Relaxed surfaces of Tm2GeO5 (P21/c)

Miller indices refer to the conventional cell with roughly a = 9.2 Å, b = 6.9 Å, c = 6.7 Å, beta = 103.5°. A slab's termination, or an adsorbate's site, needn't be the most stable one. Unless it was free, the lattice is the bulk crystal's, which may come from another functional.

A (100) slab (4 Ge, 20 O and 8 Tm atoms), relaxed in r2SCAN:
32
Lattice="6.6559 0 0 0 6.7965 0 0 0 22.6287" pbc="T T F"
O 0.161 0.622 7.849
O 3.489 2.776 7.849
O 1.412 4.652 7.819
O 4.74 5.543 7.819
Tm 4.659 0.847 8.249
Tm 1.331 2.552 8.249
Ge 4.488 4.042 8.567
Ge 1.16 6.153 8.567
O 2.525 0.503 8.815
O 5.853 2.896 8.815
O 4.25 4.314 10.342
O 0.922 5.881 10.342
O 4.715 0.789 10.367
O 1.387 2.609 10.367
Tm 2.469 0.826 11.047
Tm 5.796 2.573 11.047
Tm 2.166 4.224 11.582
Tm 5.494 5.971 11.582
O 0.384 0.916 12.287
O 3.712 2.483 12.287
O 6.576 4.187 12.261
O 3.248 6.008 12.261
O 2.109 3.901 13.813
O 5.437 6.294 13.813
Ge 0.147 0.644 14.062
Ge 3.475 2.755 14.062
Tm 6.631 4.245 14.379
Tm 3.303 5.95 14.379
O 3.222 1.254 14.81
O 6.55 2.145 14.81
O 4.473 4.021 14.78
O 1.145 6.174 14.78

A (100) slab with OH added as an adsorbate (4 Ge, 1 H, 21 O and 8 Tm atoms, net moment 1 μB), relaxed in r2SCAN with the first 16 atoms held:
34
Lattice="6.6559 0 0 0 6.7965 0 0 0 22.6287" pbc="T T F"
O 0.161 0.622 6.599
O 3.489 2.776 6.599
O 1.412 4.652 6.569
O 4.74 5.543 6.569
Tm 4.659 0.847 6.999
Tm 1.331 2.552 6.999
Ge 4.488 4.042 7.317
Ge 1.16 6.153 7.317
O 2.525 0.503 7.565
O 5.853 2.896 7.565
O 4.715 0.789 9.117
O 1.387 2.609 9.117
O 4.25 4.314 9.092
O 0.922 5.881 9.092
Tm 2.469 0.826 9.797
Tm 5.796 2.573 9.797
Tm 2.135 4.247 10.322
Tm 5.467 5.953 10.334
O 0.321 0.94 10.959
O 6.606 4.197 11.017
O 3.22 6.004 11.039
O 3.724 2.466 11.06
O 5.397 6.307 12.547
O 2.133 3.807 12.581
Ge 0.083 0.685 12.721
Ge 3.589 2.717 12.839
Tm 6.65 4.292 13.188
Tm 3.284 5.946 13.2
O 1.158 6.27 13.35
O 6.431 2.167 13.476
O 4.499 4.051 13.523
O 3.29 1.273 13.675
O 1.764 4.15 14.743
H 1.984 3.225 14.954

A (100) slab with OH added as an adsorbate (4 Ge, 1 H, 21 O and 8 Tm atoms, net moment 1 μB), relaxed in r2SCAN with the first 16 atoms held:
34
Lattice="6.6559 0 0 0 6.7965 0 0 0 22.6287" pbc="T T F"
O 0.161 0.622 6.599
O 3.489 2.776 6.599
O 1.412 4.652 6.569
O 4.74 5.543 6.569
Tm 4.659 0.847 6.999
Tm 1.331 2.552 6.999
Ge 4.488 4.042 7.317
Ge 1.16 6.153 7.317
O 2.525 0.503 7.565
O 5.853 2.896 7.565
O 4.715 0.789 9.117
O 1.387 2.609 9.117
O 4.25 4.314 9.092
O 0.922 5.881 9.092
Tm 2.469 0.826 9.797
Tm 5.796 2.573 9.797
Tm 2.158 4.256 10.314
Tm 5.465 5.973 10.352
O 0.361 0.928 11.037
O 3.689 2.456 11.015
O 6.576 4.195 11.019
O 3.247 6.013 11.021
O 2.117 3.907 12.559
O 5.428 6.307 12.584
Ge 0.138 0.657 12.813
Ge 3.42 2.711 12.762
Tm 0.024 4.267 13.134
Tm 3.305 5.966 13.221
O 4.531 3.938 13.406
O 1.148 6.191 13.507
O 3.198 1.273 13.611
O 6.595 2.161 13.57
O 3.813 4.977 15.2
H 3.697 4.114 15.613

A (100) slab (4 Ge, 20 O and 8 Tm atoms), relaxed in HSE06+D4 with the first 16 atoms held:
32
Lattice="6.6559 0 0 0 6.7965 0 0 0 22.6287" pbc="T T F"
O 0.161 0.622 6.599
O 3.489 2.776 6.599
O 1.412 4.652 6.569
O 4.74 5.543 6.569
Tm 4.659 0.847 6.999
Tm 1.331 2.552 6.999
Ge 4.488 4.042 7.317
Ge 1.16 6.153 7.317
O 2.525 0.503 7.565
O 5.853 2.896 7.565
O 4.715 0.789 9.117
O 1.387 2.609 9.117
O 4.25 4.314 9.092
O 0.922 5.881 9.092
Tm 2.469 0.826 9.797
Tm 5.796 2.573 9.797
Tm 2.165 4.227 10.315
Tm 5.493 5.968 10.315
O 0.377 0.912 11.021
O 3.705 2.487 11.021
O 6.575 4.189 10.994
O 3.247 6.005 10.994
O 2.107 3.902 12.539
O 5.434 6.292 12.539
Ge 0.139 0.64 12.787
Ge 3.467 2.759 12.787
Tm 6.628 4.24 13.103
Tm 3.3 5.955 13.103
O 3.22 1.257 13.528
O 6.547 2.141 13.528
O 4.468 4.021 13.497
O 1.14 6.174 13.497

A (100) slab with OH added as an adsorbate (4 Ge, 1 H, 21 O and 8 Tm atoms, net moment 1 μB), relaxed in HSE06+D4 with the first 16 atoms held:
34
Lattice="6.6559 0 0 0 6.7965 0 0 0 22.6287" pbc="T T F"
O 0.161 0.622 6.599
O 3.489 2.776 6.599
O 1.412 4.652 6.569
O 4.74 5.543 6.569
Tm 4.659 0.847 6.999
Tm 1.331 2.552 6.999
Ge 4.488 4.042 7.317
Ge 1.16 6.153 7.317
O 2.525 0.503 7.565
O 5.853 2.896 7.565
O 4.715 0.789 9.117
O 1.387 2.609 9.117
O 4.25 4.314 9.092
O 0.922 5.881 9.092
Tm 2.469 0.826 9.797
Tm 5.796 2.573 9.797
Tm 2.154 4.257 10.298
Tm 5.462 5.972 10.337
O 0.354 0.928 11.025
O 3.681 2.457 10.999
O 6.573 4.197 11
O 3.246 6.011 11.002
O 2.113 3.907 12.535
O 5.424 6.308 12.562
Ge 3.415 2.717 12.739
Ge 0.13 0.654 12.793
Tm 0.018 4.259 13.108
Tm 3.302 5.972 13.187
O 4.521 3.946 13.378
O 1.142 6.188 13.474
O 3.2 1.278 13.581
O 6.601 2.157 13.551
O 3.844 4.953 15.163
H 3.695 4.09 15.565
